Relaxed structures: I4/mmm Tb2O2Te(101) on P42/m La2Pd2O5(100)

3 cells of Tb2O2Te(101) on 2 of La2Pd2O5(100), with [13-1] along [01-1]; the film is strained by +2.4% and −4.5% in the plane and +0.8% along its normal. The learned potential PET-MAD placed the film on the substrate, for up to three pairs of terminations. DFT then relaxed up to 6 Å on each side of the interface, with the rest of the substrate held and the rest of the film rigid, and the same atoms of each slab alone.

The interface (32 La, 116 O, 32 Pd, 36 Tb and 18 Te atoms), relaxed in r2SCAN+rVV10:
234
Lattice="5.6108 6.6778 0 -5.6108 6.6778 0 0 0 64" pbc="T T F"
O -1.528 7.086 7.733
O 4.082 7.086 7.733
La -0.161 1.923 8.438
La -0.161 8.601 8.438
O -1.371 3.913 9.008
O 1.417 3.99 8.957
O -1.371 10.591 9.008
O 1.417 10.667 8.957
La -2.632 5.958 9.264
La 2.979 5.958 9.264
Pd -2.849 9.38 9.724
Pd 2.761 9.38 9.724
Pd 0.048 4.626 10.291
O -4.231 7.989 10.253
O 1.38 7.989 10.253
Pd 0.048 11.304 10.291
O -1.47 8.027 10.38
O 4.141 8.027 10.38
O -1.426 5.35 11.524
O 4.185 5.35 11.524
Pd -0.002 2.057 11.602
O -4.14 5.348 11.561
O 1.47 5.348 11.561
Pd -0.002 8.735 11.602
Pd -2.786 3.996 12.215
Pd 2.825 3.996 12.215
La -2.814 7.385 12.509
La 2.797 7.385 12.509
O 1.382 2.719 12.934
O 1.382 9.397 12.934
O -1.349 2.724 12.954
O -1.349 9.402 12.954
La 0 4.918 13.557
La 0 11.596 13.557
O -4.208 6.678 14.27
O -1.403 6.678 14.27
O 1.403 6.678 14.27
O 4.208 6.678 14.27
La 0 1.76 14.983
La 0 8.438 14.983
O -1.36 3.973 15.608
O 1.36 3.973 15.608
O -1.36 10.651 15.608
O 1.36 10.651 15.608
La -2.805 5.965 16.03
La 2.805 5.965 16.03
Pd -2.805 9.383 16.334
Pd 2.805 9.383 16.334
Pd 0 4.614 16.975
O -4.165 8.017 16.975
O -1.445 8.017 16.975
O 1.445 8.017 16.975
O 4.165 8.017 16.975
Pd 0 11.291 16.975
Pd 0 2.064 18.243
O -4.165 5.339 18.243
O -1.445 5.339 18.243
O 1.445 5.339 18.243
O 4.165 5.339 18.243
Pd 0 8.742 18.243
Pd -2.805 3.973 18.883
Pd 2.805 3.973 18.883
La -2.805 7.391 19.188
La 2.805 7.391 19.188
O -1.36 2.705 19.609
O 1.36 2.705 19.609
O -1.36 9.383 19.609
O 1.36 9.383 19.609
La 0 4.918 20.235
La 0 11.596 20.235
O -4.208 6.678 20.948
O -1.403 6.678 20.948
O 1.403 6.678 20.948
O 4.208 6.678 20.948
La 0 1.76 21.661
La 0 8.438 21.661
O -1.36 3.973 22.286
O 1.36 3.973 22.286
O -1.36 10.651 22.286
O 1.36 10.651 22.286
La -2.805 5.965 22.707
La 2.805 5.965 22.707
Pd -2.805 9.383 23.012
Pd 2.805 9.383 23.012
Pd 0 4.614 23.653
O -4.165 8.017 23.652
O -1.445 8.017 23.652
O 1.445 8.017 23.652
O 4.165 8.017 23.652
Pd 0 11.291 23.653
Pd 0 2.064 24.92
O -4.165 5.339 24.921
O -1.445 5.339 24.921
O 1.445 5.339 24.921
O 4.165 5.339 24.921
Pd 0 8.742 24.92
Pd -2.805 3.973 25.561
Pd 2.805 3.973 25.561
La -2.805 7.391 25.866
La 2.805 7.391 25.866
O -1.36 2.705 26.287
O 1.36 2.705 26.287
O -1.36 9.383 26.287
O 1.36 9.383 26.287
La 0 4.918 26.912
La 0 11.596 26.912
O -4.208 6.678 27.625
O -1.403 6.678 27.625
O 1.403 6.678 27.625
O 4.208 6.678 27.625
La 0 1.76 28.338
La 0 8.438 28.338
O -1.358 3.952 28.954
O 1.355 3.964 28.955
O -1.354 10.647 28.964
O 1.351 10.638 28.967
La 2.81 5.894 29.321
La -2.809 5.943 29.374
Pd -2.807 9.395 29.696
Pd 2.804 9.36 29.674
Pd -0.008 4.594 30.327
O -4.185 8.054 30.342
O -1.428 8.057 30.332
Pd 0 11.299 30.347
O 1.451 7.983 30.354
O 4.151 7.988 30.367
O -1.488 5.266 31.543
O -4.144 5.289 31.584
O 1.412 5.364 31.639
Pd 0.01 8.749 31.644
Pd -0.011 2.042 31.676
O 4.199 5.399 31.671
Pd -2.82 3.902 32.224
Pd 2.821 4.052 32.316
La 2.751 7.321 32.292
La -2.781 7.423 32.456
O -1.497 2.554 33.024
O 1.369 2.796 33.03
O 1.45 9.268 33.008
O -1.312 9.505 33.007
La -0.164 4.881 33.61
La 0.192 11.608 33.686
O -1.061 6.901 33.832
O -4.421 6.867 33.962
Tb -0.75 8.609 35.212
Tb 2.924 9.253 35.196
Tb 1.096 1.968 35.286
O -0.648 3.432 35.496
O -2.616 9.677 35.501
O 0.985 10.197 35.491
Te 1.507 6.5 35.941
Te 4.877 6.37 36.704
Te -2.483 6.308 36.786
O -0.699 9.314 37.422
O 2.986 9.447 37.384
O 1.113 2.673 37.451
Tb 3.027 3.741 37.59
Tb -0.717 3.834 37.752
Tb 1.082 10.547 37.762
Tb -4.459 7.752 38.997
Tb -0.75 7.765 39.003
Tb 3.012 7.786 38.958
O 1.148 8.896 39.336
O -0.747 2.224 39.352
O -2.6 8.914 39.352
Te 1.153 5.279 40.034
Te -2.593 5.149 40.437
Te -0.733 11.855 40.362
O 1.137 1.53 41.203
O -0.733 8.207 41.203
O 3.008 8.207 41.203
Tb -0.732 2.619 41.571
Tb -2.603 9.297 41.571
Tb 1.138 9.297 41.571
Tb -4.473 6.582 42.75
Tb -0.732 6.582 42.75
Tb 3.008 6.582 42.75
O -0.732 0.994 43.115
O -2.603 7.672 43.115
O 1.138 7.671 43.115
Te -2.6 3.996 44.045
Te 1.14 3.996 44.045
Te -0.73 10.674 44.045
O -4.473 7.002 44.971
O -0.733 7.002 44.971
O 3.008 7.002 44.971
Tb -0.732 1.414 45.338
Tb -2.603 8.091 45.338
Tb 1.138 8.091 45.338
Tb -4.473 5.377 46.517
Tb -0.732 5.377 46.517
Tb 3.008 5.377 46.517
O -2.603 6.466 46.883
O 1.138 6.466 46.883
O 4.878 6.466 46.883
Te 1.14 2.791 47.812
Te -0.73 9.468 47.812
Te 3.01 9.468 47.812
O -4.473 5.797 48.738
O -0.733 5.797 48.738
O 3.008 5.796 48.738
Tb -2.603 6.886 49.105
Tb 1.138 6.886 49.105
Tb 4.878 6.886 49.105
Tb -0.732 4.171 50.284
Tb 3.008 4.171 50.284
Tb 1.138 10.849 50.284
O -2.603 5.261 50.65
O 1.138 5.261 50.65
O -0.732 11.939 50.65
Te 1.14 1.585 51.58
Te -0.73 8.263 51.58
Te 3.01 8.263 51.58
O -0.732 4.586 52.494
O 3.009 4.586 52.494
O 1.138 11.263 52.494
Tb -2.603 5.74 52.804
Tb 1.138 5.74 52.804
Tb -0.732 12.418 52.804
Tb -0.732 2.967 54.107
Tb -2.602 9.645 54.107
Tb 1.139 9.645 54.107
O -2.601 4.074 54.334
O 1.139 4.074 54.334
O -0.731 10.752 54.334
Te -4.472 7.157 55.28
Te -0.731 7.157 55.28
Te 3.009 7.157 55.28
O -0.732 3.77 56.338
O 3.009 3.77 56.338
Tb -2.602 4.808 56.306
Tb 1.139 4.808 56.306
O 1.139 10.448 56.338
Tb -0.731 11.486 56.306

The strained slab of I4/mmm Tb2O2Te(101) alone (36 O, 36 Tb and 18 Te atoms), relaxed in r2SCAN+rVV10:
90
Lattice="5.6108 6.6778 0 -5.6108 6.6778 0 0 0 34.56" pbc="T T F"
O -0.747 2.99 6.843
O -2.617 9.667 6.843
O 1.123 9.667 6.843
Tb 1.123 1.924 6.858
Tb -0.747 8.602 6.858
Tb 2.993 8.602 6.858
Te -2.617 6.267 7.88
Te 1.123 6.267 7.88
Te 4.864 6.267 7.88
O 1.123 2.649 8.835
O -0.747 9.327 8.835
O 2.993 9.327 8.835
Tb -0.747 3.784 9.053
Tb 2.993 3.784 9.053
Tb 1.123 10.462 9.053
Tb -4.488 7.667 10.38
Tb -0.747 7.667 10.38
Tb 2.993 7.667 10.38
O -0.747 2.161 10.693
O -2.618 8.838 10.693
O 1.123 8.838 10.693
Te -2.619 5.146 11.617
Te 1.122 5.146 11.617
Te -0.749 11.824 11.617
O 1.123 1.483 12.555
O -0.747 8.161 12.555
O 2.993 8.161 12.555
Tb -0.747 2.573 12.922
Tb -2.617 9.25 12.922
Tb 1.123 9.25 12.922
Tb -4.487 6.536 14.101
Tb -0.747 6.536 14.101
Tb 2.994 6.536 14.101
O -0.747 0.947 14.466
O -2.617 7.625 14.466
O 1.123 7.625 14.466
Te -2.615 3.95 15.396
Te 1.126 3.95 15.396
Te -0.745 10.627 15.396
O -4.488 6.956 16.322
O -0.747 6.956 16.322
O 2.993 6.956 16.322
Tb -0.747 1.367 16.689
Tb -2.617 8.045 16.689
Tb 1.123 8.045 16.689
Tb -0.747 5.33 17.868
Tb 2.994 5.33 17.868
Tb 1.124 12.008 17.868
O -2.617 6.42 18.234
O 1.123 6.42 18.234
O 4.864 6.42 18.234
Te 1.125 2.744 19.163
Te -0.745 9.422 19.163
Te 2.996 9.422 19.163
O -4.488 5.75 20.089
O -0.747 5.75 20.089
O 2.993 5.75 20.089
Tb -2.617 6.84 20.456
Tb 1.123 6.84 20.456
Tb 4.864 6.84 20.456
Tb -0.747 4.125 21.635
Tb 2.994 4.125 21.635
Tb 1.124 10.803 21.635
O -2.617 5.214 22.001
O 1.123 5.214 22.001
O -0.747 11.892 22.001
Te 1.125 1.539 22.931
Te -0.745 8.217 22.931
Te 2.996 8.216 22.931
O -0.747 4.539 23.845
O 2.994 4.539 23.845
O 1.124 11.217 23.845
Tb -2.617 5.694 24.155
Tb 1.123 5.694 24.155
Tb -0.747 12.372 24.155
Tb -0.746 2.921 25.458
Tb -2.616 9.598 25.458
Tb 1.124 9.598 25.458
O -2.616 4.027 25.685
O 1.125 4.027 25.685
O -0.746 10.705 25.685
Te -4.486 7.111 26.631
Te -0.746 7.111 26.631
Te 2.995 7.111 26.631
O -0.746 3.724 27.689
O 2.994 3.724 27.689
Tb -2.616 4.762 27.656
Tb 1.124 4.762 27.656
O 1.124 10.402 27.689
Tb -0.746 11.44 27.656
